Relaxed structures: Fm-3m Ag(100) on P6/mmm YSi2(10-10)

2 cells of Ag(100) on 1 of YSi2(10-10), with [010] along [0001]; the film is strained by −0.4% and −2.6% in the plane and +2.1% along its normal. The learned potential PET-MAD placed the film on the substrate, for up to three pairs of terminations. DFT then relaxed up to 6 Å on each side of the interface, with the rest of the substrate held and the rest of the film rigid, and the same atoms of each slab alone.

The interface (Ag12Si8Y4), relaxed in r2SCAN+rVV10:
24
Lattice="3.9753 0 0 0 4.0667 0 0 0 38.4" pbc="T T F"
Si 1.988 4.065 6.837
Y 0.001 2.034 7.922
Si 1.989 4.065 9.115
Si 1.989 2.03 10.316
Y 3.974 4.066 11.518
Si 1.988 2.033 12.632
Si 1.988 0 13.806
Y 0 2.036 14.889
Si 1.988 0.007 16.101
Si 1.985 2.041 17.27
Y 3.973 0.009 18.34
Si 1.986 2.044 19.543
Ag 1.985 0.011 21.128
Ag 3.973 2.045 21.12
Ag 3.972 0.012 23.254
Ag 1.984 2.046 23.286
Ag 1.984 0.013 25.367
Ag 3.972 2.046 25.367
Ag 3.973 0.014 27.47
Ag 1.985 2.047 27.47
Ag 1.98 0.01 29.562
Ag 3.968 2.043 29.562
Ag 3.967 0.011 31.616
Ag 1.98 2.045 31.616

The strained slab of Fm-3m Ag(100) alone (Ag12), relaxed in r2SCAN+rVV10:
12
Lattice="3.9753 0 0 0 4.0667 0 0 0 24" pbc="T T F"
Ag 1.98 0.017 6.811
Ag 3.968 2.05 6.811
Ag 3.969 0.015 8.866
Ag 1.981 2.049 8.866
Ag 1.984 0.015 10.958
Ag 3.971 2.049 10.958
Ag 3.973 0.016 13.043
Ag 1.985 2.049 13.043
Ag 1.98 0.012 15.135
Ag 3.968 2.045 15.135
Ag 3.967 0.013 17.189
Ag 1.98 2.047 17.189
